Relaxed structures from a DFT study of these cases:
- a 2-atom Ir cluster on β-Si3N4(10-10) with 4.5 NH2 and 4.5 NH per nm²
- a single Ir adatom on β-Si3N4(10-10) with 4.5 NH2 and 4.5 NH per nm²
- a 3-atom Ir cluster on β-Si3N4(10-10) with 4.5 NH2 and 4.5 NH per nm²
- a 4-atom Ir cluster on β-Si3N4(10-10) with 4.5 NH2 and 4.5 NH per nm²
- a 5-atom Ir cluster on β-Si3N4(10-10) with 4.5 NH2 and 4.5 NH per nm²
- a 6-atom Ir cluster on β-Si3N4(10-10) with 4.5 NH2 and 4.5 NH per nm²

They can include metastable forms and reference structures, such as a clean host or a free molecule. Learned potentials proposed many of the starting structures, and made any amorphous part.

A slab (H30IrN54Si36, net moment 1 μB), relaxed in r2SCAN+rVV10 with the first 48 atoms held:
121
Lattice="11.5584 0 0 -1.5723 11.451 0 0 0 27.6" pbc="T T F"
H 10.956 0.417 2
H 8.768 2.326 2
H 6.58 4.234 2
H 4.391 6.142 2
H 2.203 8.051 2
H 0.014 9.96 2
H 4.838 0.961 3.159
H 2.649 2.87 3.159
H 0.461 4.778 3.159
H 9.831 6.686 3.159
H 7.642 8.595 3.159
H 5.454 10.504 3.159
Si 10.872 0.317 3.477
Si 8.683 2.225 3.477
Si 6.495 4.134 3.477
Si 4.306 6.042 3.477
Si 2.118 7.951 3.477
Si -0.071 9.859 3.477
N 5.232 0.477 3.956
N 9.247 0.663 3.975
N 3.044 2.386 3.956
N 7.058 2.571 3.975
N 0.855 4.294 3.956
N 4.87 4.48 3.975
N 10.225 6.203 3.956
N 2.681 6.388 3.975
N 8.037 8.111 3.956
N 0.493 8.297 3.975
N 5.848 10.02 3.956
N 9.863 10.205 3.975
N 0.355 1.511 4.179
N 9.725 3.42 4.179
N 7.536 5.328 4.179
N 5.348 7.237 4.179
N 3.159 9.145 4.179
N 0.971 11.054 4.179
Si 1.998 1.186 4.629
Si -0.19 3.095 4.629
Si 9.18 5.004 4.629
Si 6.991 6.912 4.629
Si 4.803 8.82 4.629
Si 2.614 10.729 4.629
Si 6.138 1.516 4.997
Si 3.95 3.425 4.997
Si 1.761 5.333 4.997
Si -0.427 7.242 4.997
Si 8.943 9.15 4.997
Si 6.754 11.059 4.997
N 7.234 0.599 5.924
N 5.067 2.514 5.947
N 2.875 4.418 5.946
N 0.689 6.325 5.944
N 10.053 8.21 5.92
N 7.865 10.131 5.942
N 2.109 1.265 6.369
N -0.074 3.17 6.37
N 9.309 5.088 6.366
N 7.132 7.035 6.374
N 4.935 8.92 6.364
N 2.723 10.81 6.357
Si 3.251 0.364 7.321
Si 1.06 2.268 7.33
Si 10.442 4.187 7.324
Si 8.256 6.104 7.311
Si 6.049 8.021 7.333
Si 3.859 9.908 7.308
Si 7.363 0.768 7.634
Si 10.243 8.385 7.62
Si 5.2 2.665 7.671
Si 3.014 4.565 7.669
Si 0.839 6.475 7.664
Si 8.074 10.303 7.674
N 9.047 0.514 7.934
N 9.755 9.983 7.966
N 6.842 2.346 8.149
N 4.651 4.242 8.138
N 2.467 6.144 8.141
N 0.302 8.059 8.12
N 4.162 1.453 8.292
N 1.966 3.359 8.301
N -0.218 5.278 8.302
N 9.169 7.201 8.294
N 4.781 10.99 8.256
N 7.368 5.079 8.392
N 5.164 6.967 8.379
N 2.99 8.88 8.398
N 7.022 9.053 8.392
N 0.818 10.807 8.439
N 0.184 1.255 8.462
N 9.57 3.176 8.451
Si 10.09 1.569 8.83
H 7.666 8.387 8.836
Si 7.915 3.501 8.867
Si 5.726 5.397 8.854
Si 3.54 7.299 8.862
Si 1.36 9.212 8.871
Si -0.84 11.092 8.857
H 9.523 6.773 9.14
H 4.405 1.09 9.203
H 2.246 2.976 9.194
H 0.089 4.873 9.176
H 5.002 10.719 9.214
Ir 7.379 10.748 9.883
N 9.711 1.134 10.533
N -1.006 10.712 10.525
N 7.879 3.278 10.588
N 5.664 5.12 10.558
N 3.491 7.024 10.566
N 1.295 8.904 10.57
H 9.586 10.497 10.8
H 8.995 1.759 10.925
H 4.747 5.356 10.931
H 6.947 3.432 10.964
H 2.581 7.252 10.957
H 0.386 9.146 10.95
H 10.518 1.087 11.147
H 8.499 3.925 11.066
H 6.35 5.654 11.081
H 4.195 7.543 11.079
H 2.003 9.396 11.103
H -0.498 11.231 11.227

A slab (H30IrN54Si36, net moment 1 μB), relaxed in r2SCAN+rVV10 with the first 48 atoms held:
121
Lattice="11.5584 0 0 -1.5723 11.451 0 0 0 27.6" pbc="T T F"
H 10.956 0.417 2
H 8.768 2.326 2
H 6.58 4.234 2
H 4.391 6.142 2
H 2.203 8.051 2
H 0.014 9.96 2
H 4.838 0.961 3.159
H 2.649 2.87 3.159
H 0.461 4.778 3.159
H 9.831 6.686 3.159
H 7.642 8.595 3.159
H 5.454 10.504 3.159
Si 10.872 0.317 3.477
Si 8.683 2.225 3.477
Si 6.495 4.134 3.477
Si 4.306 6.042 3.477
Si 2.118 7.951 3.477
Si -0.071 9.859 3.477
N 5.232 0.477 3.956
N 9.247 0.663 3.975
N 3.044 2.386 3.956
N 7.058 2.571 3.975
N 0.855 4.294 3.956
N 4.87 4.48 3.975
N 10.225 6.203 3.956
N 2.681 6.388 3.975
N 8.037 8.111 3.956
N 0.493 8.297 3.975
N 5.848 10.02 3.956
N 9.863 10.205 3.975
N 0.355 1.511 4.179
N 9.725 3.42 4.179
N 7.536 5.328 4.179
N 5.348 7.237 4.179
N 3.159 9.145 4.179
N 0.971 11.054 4.179
Si 1.998 1.186 4.629
Si -0.19 3.095 4.629
Si 9.18 5.004 4.629
Si 6.991 6.912 4.629
Si 4.803 8.82 4.629
Si 2.614 10.729 4.629
Si 6.138 1.516 4.997
Si 3.95 3.425 4.997
Si 1.761 5.333 4.997
Si -0.427 7.242 4.997
Si 8.943 9.15 4.997
Si 6.754 11.059 4.997
N 7.251 0.596 5.947
N 2.879 4.421 5.946
N 0.68 6.315 5.944
N 5.059 2.505 5.955
N 10.053 8.238 5.953
N 7.871 10.145 5.961
N -0.066 3.19 6.343
N 2.137 1.285 6.35
N 9.296 5.088 6.355
N 7.108 6.987 6.357
N 4.922 8.892 6.358
N 2.756 10.827 6.355
Si 3.216 0.338 7.3
Si 1.036 2.245 7.297
Si 10.398 4.141 7.292
Si 8.209 6.051 7.308
Si 6.025 7.955 7.308
Si 3.828 9.854 7.298
Si 7.351 0.7 7.671
Si 5.163 2.636 7.686
Si 2.964 4.517 7.68
Si 0.776 6.391 7.673
Si 10.143 8.334 7.689
Si 7.971 10.239 7.702
N 6.789 2.271 8.143
N 8.946 0.341 8.206
N 0.032 1.171 8.199
N 4.592 4.183 8.17
N 2.409 6.085 8.17
N 0.201 7.936 8.158
N 9.598 9.902 8.233
N 0.709 10.589 8.174
N 9.476 3.095 8.314
N 1.922 3.315 8.297
N -0.267 5.187 8.327
N 5.124 6.905 8.35
N 9.104 7.114 8.323
N 2.926 8.805 8.338
N 6.922 9.021 8.315
N 4.722 10.938 8.307
N 4.231 1.318 8.378
N 7.306 5.001 8.35
H 4.978 0.672 8.695
Si 10.036 1.535 8.798
Si 7.867 3.432 8.833
Si 3.502 7.245 8.845
Si 1.289 9.093 8.799
Si -0.847 11.151 8.774
Si 5.686 5.34 8.851
H 0.195 4.665 9.064
H 9.558 6.601 9.071
H 7.298 8.559 9.134
H 5.085 10.502 9.145
H 2.236 2.807 9.15
Ir 2.701 0.752 9.766
N 10.132 1.376 10.525
N 7.837 3.158 10.536
N 1.132 8.857 10.497
N -0.609 11.26 10.541
N 5.654 5.089 10.555
N 3.497 7.047 10.56
H 10.709 2.107 10.932
H 6.921 3.349 10.932
H 0.327 8.37 10.86
H 0.196 0.328 10.969
H 9.216 1.46 10.954
H 4.745 5.276 10.965
H 2.631 7.372 10.976
H 4.265 7.515 11.024
H 8.524 3.685 11.063
H 6.357 5.595 11.08
H 1.515 9.54 11.137
H -0.444 10.406 11.058

A slab (H30IrN54Si36, net moment 1 μB), relaxed in r2SCAN+rVV10 with the first 48 atoms held:
121
Lattice="11.5584 0 0 -1.5723 11.451 0 0 0 27.6" pbc="T T F"
H 10.956 0.417 2
H 8.768 2.326 2
H 6.58 4.234 2
H 4.391 6.142 2
H 2.203 8.051 2
H 0.014 9.96 2
H 4.838 0.961 3.159
H 2.649 2.87 3.159
H 0.461 4.778 3.159
H 9.831 6.686 3.159
H 7.642 8.595 3.159
H 5.454 10.504 3.159
Si 10.872 0.317 3.477
Si 8.683 2.225 3.477
Si 6.495 4.134 3.477
Si 4.306 6.042 3.477
Si 2.118 7.951 3.477
Si -0.071 9.859 3.477
N 5.232 0.477 3.956
N 9.247 0.663 3.975
N 3.044 2.386 3.956
N 7.058 2.571 3.975
N 0.855 4.294 3.956
N 4.87 4.48 3.975
N 10.225 6.203 3.956
N 2.681 6.388 3.975
N 8.037 8.111 3.956
N 0.493 8.297 3.975
N 5.848 10.02 3.956
N 9.863 10.205 3.975
N 0.355 1.511 4.179
N 9.725 3.42 4.179
N 7.536 5.328 4.179
N 5.348 7.237 4.179
N 3.159 9.145 4.179
N 0.971 11.054 4.179
Si 1.998 1.186 4.629
Si -0.19 3.095 4.629
Si 9.18 5.004 4.629
Si 6.991 6.912 4.629
Si 4.803 8.82 4.629
Si 2.614 10.729 4.629
Si 6.138 1.516 4.997
Si 3.95 3.425 4.997
Si 1.761 5.333 4.997
Si -0.427 7.242 4.997
Si 8.943 9.15 4.997
Si 6.754 11.059 4.997
N 5.062 2.505 5.941
N 0.693 6.328 5.94
N 10.052 8.223 5.946
N 7.254 0.598 5.953
N 2.878 4.414 5.953
N 7.866 10.148 5.959
N 9.294 5.108 6.342
N 2.129 1.291 6.357
N -0.06 3.203 6.35
N 7.091 6.999 6.359
N 4.906 8.896 6.361
N 2.725 10.806 6.36
Si 3.202 0.321 7.3
Si 1.02 2.263 7.302
Si 10.395 4.166 7.299
Si 8.205 6.062 7.296
Si 6.016 7.974 7.316
Si 3.827 9.873 7.313
Si 7.363 0.691 7.688
Si 5.171 2.608 7.66
Si 2.994 4.539 7.679
Si 0.78 6.421 7.671
Si 10.159 8.308 7.677
Si 7.975 10.251 7.699
N 8.986 0.37 8.238
N 0.08 1.089 8.196
N 6.766 2.242 8.17
N 9.377 3.102 8.199
N 4.624 4.18 8.153
N 2.417 6.081 8.155
N 0.242 7.99 8.157
N 9.597 9.858 8.163
N 4.114 1.399 8.305
N 7.275 5.025 8.326
N -0.268 5.233 8.287
N 9.103 7.112 8.314
N 6.914 9.042 8.32
N 0.725 10.741 8.35
N 4.736 10.934 8.32
N 2.058 3.231 8.373
N 5.1 6.949 8.388
N 2.919 8.841 8.373
H 2.796 2.575 8.692
Si 10.076 1.64 8.786
Si 7.814 3.462 8.786
Si 3.452 7.275 8.843
Si -0.918 11.047 8.834
Si 5.666 5.382 8.852
Si 1.276 9.187 8.854
H 4.514 0.933 9.109
H 9.467 6.653 9.139
H 7.297 8.579 9.135
H 5.167 10.428 9.085
H 0.024 4.735 9.159
Ir 0.509 2.719 9.761
N 10.288 1.855 10.54
N 7.753 3.346 10.514
N 3.155 7.119 10.535
N -1.21 11.021 10.53
N 5.601 5.319 10.58
N 1.027 9.151 10.559
H 9.588 2.483 10.937
H 7.187 2.602 10.896
H 2.92 6.214 10.913
H -0.979 10.123 10.943
H 0.865 0.31 11.017
H 7.523 4.211 10.988
H 5.243 4.472 10.999
H 5.13 6.108 10.994
H 1.392 8.316 10.997
H 10.418 1.015 11.097
H 1.356 9.966 11.061
H 3.588 7.72 11.219

A slab (H30IrN54Si36, net moment 1 μB), relaxed in r2SCAN+rVV10 with the first 48 atoms held:
121
Lattice="11.5584 0 0 -1.5723 11.451 0 0 0 27.6" pbc="T T F"
H 10.956 0.417 2
H 8.768 2.326 2
H 6.58 4.234 2
H 4.391 6.142 2
H 2.203 8.051 2
H 0.014 9.96 2
H 4.838 0.961 3.159
H 2.649 2.87 3.159
H 0.461 4.778 3.159
H 9.831 6.686 3.159
H 7.642 8.595 3.159
H 5.454 10.504 3.159
Si 10.872 0.317 3.477
Si 8.683 2.225 3.477
Si 6.495 4.134 3.477
Si 4.306 6.042 3.477
Si 2.118 7.951 3.477
Si -0.071 9.859 3.477
N 5.232 0.477 3.956
N 9.247 0.663 3.975
N 3.044 2.386 3.956
N 7.058 2.571 3.975
N 0.855 4.294 3.956
N 4.87 4.48 3.975
N 10.225 6.203 3.956
N 2.681 6.388 3.975
N 8.037 8.111 3.956
N 0.493 8.297 3.975
N 5.848 10.02 3.956
N 9.863 10.205 3.975
N 0.355 1.511 4.179
N 9.725 3.42 4.179
N 7.536 5.328 4.179
N 5.348 7.237 4.179
N 3.159 9.145 4.179
N 0.971 11.054 4.179
Si 1.998 1.186 4.629
Si -0.19 3.095 4.629
Si 9.18 5.004 4.629
Si 6.991 6.912 4.629
Si 4.803 8.82 4.629
Si 2.614 10.729 4.629
Si 6.138 1.516 4.997
Si 3.95 3.425 4.997
Si 1.761 5.333 4.997
Si -0.427 7.242 4.997
Si 8.943 9.15 4.997
Si 6.754 11.059 4.997
N 7.26 0.609 5.942
N 5.064 2.509 5.944
N 2.87 4.414 5.95
N 0.677 6.313 5.94
N 10.048 8.231 5.934
N 7.879 10.152 5.936
N 2.117 1.237 6.369
N -0.077 3.158 6.374
N 9.277 5.067 6.368
N 7.107 6.986 6.363
N 4.952 8.926 6.351
N 2.749 10.822 6.354
Si 3.259 0.346 7.327
Si 1.051 2.232 7.322
Si 10.394 4.147 7.321
Si 8.222 6.075 7.331
Si 6.074 8.011 7.31
Si 3.921 9.965 7.292
Si 10.177 8.369 7.65
Si 7.419 0.769 7.662
Si 5.202 2.653 7.666
Si 2.989 4.527 7.685
Si 0.779 6.412 7.668
Si 8.022 10.302 7.652
N 9.05 0.426 8.126
N 6.839 2.335 8.136
N 4.64 4.227 8.133
N 0.265 8.04 8.077
N 9.653 9.951 8.127
N 2.357 6.015 8.195
N 4.167 1.431 8.312
N 1.973 3.279 8.319
N -0.295 5.231 8.338
N 9.16 7.149 8.299
N 6.996 9.092 8.262
N 4.821 11.021 8.291
N 0.189 1.203 8.427
N 9.528 3.122 8.417
N 7.326 5.064 8.43
N 3.069 8.998 8.434
N 0.825 10.739 8.428
N 5.229 7.034 8.473
Si 1.399 9.132 8.769
Si 10.111 1.551 8.881
Si 7.895 3.48 8.88
Si 5.672 5.41 8.86
Si -0.822 11.066 8.866
H 0.214 4.683 9.027
H 4.572 0.963 9.113
H 2.384 2.784 9.1
H 9.555 6.677 9.103
H 7.177 8.781 9.204
H 5.071 10.605 9.182
Si 3.963 7.82 9.382
Ir 2.155 6.725 10.073
N 1.35 8.643 10.54
N 10.047 1.255 10.584
N 7.818 3.218 10.591
N 5.489 5.136 10.568
N 4.816 8.714 10.62
N -0.84 10.718 10.569
H 4.522 5.117 10.88
H 0.392 8.703 10.887
H 9.14 1.49 10.978
H 6.914 3.491 10.967
H 5.633 8.265 11.009
H 9.805 10.889 10.98
H 10.759 1.743 11.114
H 8.533 3.72 11.105
H 1.909 9.245 11.139
H -0.165 11.261 11.095
H 6.011 5.744 11.186
H 4.284 9.118 11.378

A slab (H30IrN54Si36, net moment 1 μB), relaxed in PBEsol with the first 48 atoms held:
121
Lattice="11.5584 0 0 -1.5723 11.451 0 0 0 27.6" pbc="T T F"
H 10.956 0.417 2
H 8.768 2.326 2
H 6.58 4.234 2
H 4.391 6.142 2
H 2.203 8.051 2
H 0.014 9.96 2
H 4.838 0.961 3.159
H 2.649 2.87 3.159
H 0.461 4.778 3.159
H 9.831 6.686 3.159
H 7.642 8.595 3.159
H 5.454 10.504 3.159
Si 10.872 0.317 3.477
Si 8.683 2.225 3.477
Si 6.495 4.134 3.477
Si 4.306 6.042 3.477
Si 2.118 7.951 3.477
Si -0.071 9.859 3.477
N 5.232 0.477 3.956
N 9.247 0.663 3.975
N 3.044 2.386 3.956
N 7.058 2.571 3.975
N 0.855 4.294 3.956
N 4.87 4.48 3.975
N 10.225 6.203 3.956
N 2.681 6.388 3.975
N 8.037 8.111 3.956
N 0.493 8.297 3.975
N 5.848 10.02 3.956
N 9.863 10.205 3.975
N 0.355 1.511 4.179
N 9.725 3.42 4.179
N 7.536 5.328 4.179
N 5.348 7.237 4.179
N 3.159 9.145 4.179
N 0.971 11.054 4.179
Si 1.998 1.186 4.629
Si -0.19 3.095 4.629
Si 9.18 5.004 4.629
Si 6.991 6.912 4.629
Si 4.803 8.82 4.629
Si 2.614 10.729 4.629
Si 6.138 1.516 4.997
Si 3.95 3.425 4.997
Si 1.761 5.333 4.997
Si -0.427 7.242 4.997
Si 8.943 9.15 4.997
Si 6.754 11.059 4.997
N 7.255 0.6 5.951
N 5.061 2.506 5.963
N 2.88 4.422 5.954
N 0.685 6.321 5.95
N 10.058 8.243 5.96
N 7.872 10.149 5.966
N -0.056 3.196 6.348
N 2.146 1.291 6.353
N 9.301 5.093 6.36
N 7.112 6.99 6.362
N 4.927 8.895 6.363
N 2.76 10.832 6.36
Si 3.223 0.348 7.315
Si 1.046 2.248 7.31
Si 10.405 4.146 7.301
Si 8.213 6.056 7.319
Si 6.03 7.959 7.321
Si 3.831 9.858 7.308
Si 7.353 0.704 7.681
Si 5.166 2.636 7.7
Si 2.965 4.516 7.695
Si 0.779 6.393 7.685
Si 10.145 8.335 7.701
Si 7.97 10.24 7.712
N 8.945 0.34 8.229
N 0.024 1.171 8.195
N 6.795 2.275 8.156
N 4.594 4.184 8.191
N 2.413 6.088 8.186
N 0.202 7.937 8.185
N 9.596 9.902 8.248
N 0.712 10.584 8.185
N 9.48 3.101 8.328
N 1.912 3.323 8.334
N 6.931 9.015 8.346
N 4.729 10.936 8.33
N 4.253 1.308 8.407
N 7.31 5.005 8.368
N -0.262 5.187 8.358
N 5.131 6.908 8.369
N 9.115 7.107 8.355
N 2.935 8.809 8.361
H 5.022 0.647 8.706
Si 10.037 1.54 8.818
Si 1.297 9.095 8.831
Si -0.847 11.155 8.778
Si 7.872 3.435 8.857
Si 5.691 5.342 8.878
Si 3.508 7.245 8.871
H 0.282 4.607 9.012
H 9.654 6.534 9.019
H 7.397 8.489 9.092
H 5.164 10.45 9.12
H 2.25 2.769 9.177
Ir 2.702 0.752 9.732
N 1.157 8.864 10.541
N -0.59 11.3 10.543
N 10.148 1.395 10.554
N 7.837 3.164 10.568
N 5.654 5.092 10.59
N 3.493 7.042 10.592
H 10.728 2.15 10.938
H 6.906 3.395 10.945
H 0.325 8.407 10.908
H 0.191 0.376 10.958
H 9.217 1.506 10.978
H 4.727 5.315 10.979
H 2.609 7.399 10.979
H 8.528 3.713 11.086
H 6.357 5.627 11.105
H 4.258 7.541 11.052
H -0.422 10.442 11.076
H 1.53 9.594 11.153

A slab (H30IrN54Si36, net moment 1 μB), relaxed in rev-vdW-DF2 with the first 48 atoms held:
121
Lattice="11.5584 0 0 -1.5723 11.451 0 0 0 27.6" pbc="T T F"
H 10.956 0.417 2
H 8.768 2.326 2
H 6.58 4.234 2
H 4.391 6.142 2
H 2.203 8.051 2
H 0.014 9.96 2
H 4.838 0.961 3.159
H 2.649 2.87 3.159
H 0.461 4.778 3.159
H 9.831 6.686 3.159
H 7.642 8.595 3.159
H 5.454 10.504 3.159
Si 10.872 0.317 3.477
Si 8.683 2.225 3.477
Si 6.495 4.134 3.477
Si 4.306 6.042 3.477
Si 2.118 7.951 3.477
Si -0.071 9.859 3.477
N 5.232 0.477 3.956
N 9.247 0.663 3.975
N 3.044 2.386 3.956
N 7.058 2.571 3.975
N 0.855 4.294 3.956
N 4.87 4.48 3.975
N 10.225 6.203 3.956
N 2.681 6.388 3.975
N 8.037 8.111 3.956
N 0.493 8.297 3.975
N 5.848 10.02 3.956
N 9.863 10.205 3.975
N 0.355 1.511 4.179
N 9.725 3.42 4.179
N 7.536 5.328 4.179
N 5.348 7.237 4.179
N 3.159 9.145 4.179
N 0.971 11.054 4.179
Si 1.998 1.186 4.629
Si -0.19 3.095 4.629
Si 9.18 5.004 4.629
Si 6.991 6.912 4.629
Si 4.803 8.82 4.629
Si 2.614 10.729 4.629
Si 6.138 1.516 4.997
Si 3.95 3.425 4.997
Si 1.761 5.333 4.997
Si -0.427 7.242 4.997
Si 8.943 9.15 4.997
Si 6.754 11.059 4.997
N 7.253 0.597 5.956
N 5.057 2.503 5.967
N 2.88 4.422 5.956
N 0.682 6.317 5.954
N 10.055 8.241 5.964
N 7.873 10.148 5.972
N 2.139 1.287 6.36
N -0.065 3.193 6.352
N 9.296 5.089 6.364
N 7.108 6.986 6.367
N 4.923 8.891 6.367
N 2.759 10.828 6.364
Si 3.226 0.348 7.317
Si 1.045 2.256 7.317
Si 10.405 4.15 7.313
Si 8.216 6.059 7.329
Si 6.033 7.962 7.33
Si 3.837 9.861 7.319
Si 7.362 0.713 7.688
Si 5.169 2.647 7.706
Si 2.976 4.531 7.697
Si 0.789 6.404 7.691
Si 10.155 8.349 7.707
Si 7.984 10.252 7.721
N 8.96 0.357 8.231
N 0.045 1.19 8.242
N 6.801 2.287 8.162
N 4.607 4.201 8.192
N 2.426 6.105 8.189
N 0.217 7.955 8.178
N 0.731 10.611 8.225
N 1.931 3.329 8.323
N 6.931 9.033 8.342
N 9.614 9.92 8.258
N 4.73 10.949 8.334
N 4.232 1.325 8.415
N 9.491 3.115 8.365
N 7.322 5.02 8.403
N -0.259 5.201 8.356
N 5.142 6.924 8.404
N 9.113 7.127 8.351
N 2.945 8.825 8.392
H 4.989 0.673 8.733
Si 10.046 1.55 8.848
Si -0.831 11.171 8.828
Si 7.876 3.443 8.883
Si 5.698 5.353 8.903
Si 3.515 7.258 8.897
Si 1.304 9.107 8.852
H 0.201 4.676 9.105
H 9.563 6.611 9.111
H 2.23 2.832 9.201
H 7.301 8.571 9.174
H 5.093 10.51 9.182
Ir 2.712 0.774 9.831
N 10.132 1.376 10.584
N 7.824 3.141 10.592
N 5.644 5.075 10.613
N 3.487 7.035 10.62
N 1.127 8.844 10.555
N -0.597 11.277 10.605
H 0.305 8.355 10.9
H 0.193 0.344 11.033
H 9.201 1.447 11.007
H 10.702 2.119 11.005
H 6.891 3.329 10.974
H 4.717 5.257 11.01
H 2.603 7.357 11.022
H 8.503 3.674 11.139
H 4.249 7.515 11.105
H -0.439 10.411 11.125
H 6.338 5.591 11.158
H 1.505 9.529 11.21

A slab (H30Ir2N54Si36, net moment 2 μB), relaxed in r2SCAN+rVV10 with the first 48 atoms held:
122
Lattice="11.5584 0 0 -1.5723 11.451 0 0 0 27.6" pbc="T T F"
H 10.956 0.417 2
H 8.768 2.326 2
H 6.58 4.234 2
H 4.391 6.142 2
H 2.203 8.051 2
H 0.014 9.96 2
H 4.838 0.961 3.159
H 2.649 2.87 3.159
H 0.461 4.778 3.159
H 9.831 6.686 3.159
H 7.642 8.595 3.159
H 5.454 10.504 3.159
Si 10.872 0.317 3.477
Si 8.683 2.225 3.477
Si 6.495 4.134 3.477
Si 4.306 6.042 3.477
Si 2.118 7.951 3.477
Si -0.071 9.859 3.477
N 5.232 0.477 3.956
N 9.247 0.663 3.975
N 3.044 2.386 3.956
N 7.058 2.571 3.975
N 0.855 4.294 3.956
N 4.87 4.48 3.975
N 10.225 6.203 3.956
N 2.681 6.388 3.975
N 8.037 8.111 3.956
N 0.493 8.297 3.975
N 5.848 10.02 3.956
N 9.863 10.205 3.975
N 0.355 1.511 4.179
N 9.725 3.42 4.179
N 7.536 5.328 4.179
N 5.348 7.237 4.179
N 3.159 9.145 4.179
N 0.971 11.054 4.179
Si 1.998 1.186 4.629
Si -0.19 3.095 4.629
Si 9.18 5.004 4.629
Si 6.991 6.912 4.629
Si 4.803 8.82 4.629
Si 2.614 10.729 4.629
Si 6.138 1.516 4.997
Si 3.95 3.425 4.997
Si 1.761 5.333 4.997
Si -0.427 7.242 4.997
Si 8.943 9.15 4.997
Si 6.754 11.059 4.997
N 7.251 0.593 5.933
N 5.063 2.504 5.935
N 2.875 4.408 5.948
N 7.866 10.14 5.947
N 0.686 6.319 5.951
N 10.056 8.233 5.951
N 2.122 1.294 6.359
N -0.09 3.176 6.356
N 9.277 5.072 6.357
N 7.105 6.988 6.357
N 4.936 8.926 6.359
N 2.761 10.855 6.363
Si 3.209 0.322 7.299
Si 1.026 2.253 7.309
Si 10.4 4.158 7.314
Si 8.219 6.062 7.318
Si 6.032 7.97 7.309
Si 3.829 9.874 7.302
Si 7.393 0.754 7.642
Si 5.212 2.675 7.642
Si 2.999 4.549 7.674
Si 0.804 6.454 7.683
Si 10.176 8.365 7.684
Si 7.988 10.271 7.674
N 8.999 0.401 8.134
N 6.835 2.322 8.057
N 4.64 4.218 8.135
N 2.434 6.102 8.171
N 0.244 8.02 8.168
N 9.602 9.934 8.175
N 4.156 1.419 8.339
N 2.003 3.28 8.298
N -0.225 5.22 8.282
N 9.111 7.16 8.287
N 2.934 8.815 8.301
N 6.892 9.091 8.306
N 0.722 10.736 8.3
N 4.747 10.982 8.344
N 0.134 1.222 8.366
N 9.521 3.14 8.41
N 7.346 5.035 8.414
N 5.139 6.93 8.353
Si 10.074 1.552 8.873
H 3.45 1.956 8.855
Si 7.879 3.444 8.865
Si 5.712 5.376 8.892
Si 3.518 7.276 8.857
Si 1.333 9.197 8.867
H 5.366 10.376 8.891
Si -0.867 11.1 8.874
H 1.66 3.425 9.239
H 7.176 8.707 9.198
H -0.343 5.153 9.282
H 9.206 6.916 9.262
Ir 5.029 0.34 9.924
N 7.725 3.023 10.511
N 10.044 1.227 10.558
N 5.656 5.16 10.575
N 3.505 7.074 10.561
N 1.304 8.909 10.553
N -0.805 10.875 10.563
H 6.804 2.753 10.839
H 0.364 8.964 10.927
H 9.137 1.381 10.981
H 2.626 7.407 10.955
H 4.256 7.567 11.031
H 0.04 11.187 11.039
H 10.761 1.677 11.112
H 6.487 5.238 11.132
H 4.817 5.428 11.068
H 1.867 9.592 11.085
H 9.919 11.108 11.079
H 8.239 3.514 11.227
Ir 4.262 0.339 12.032
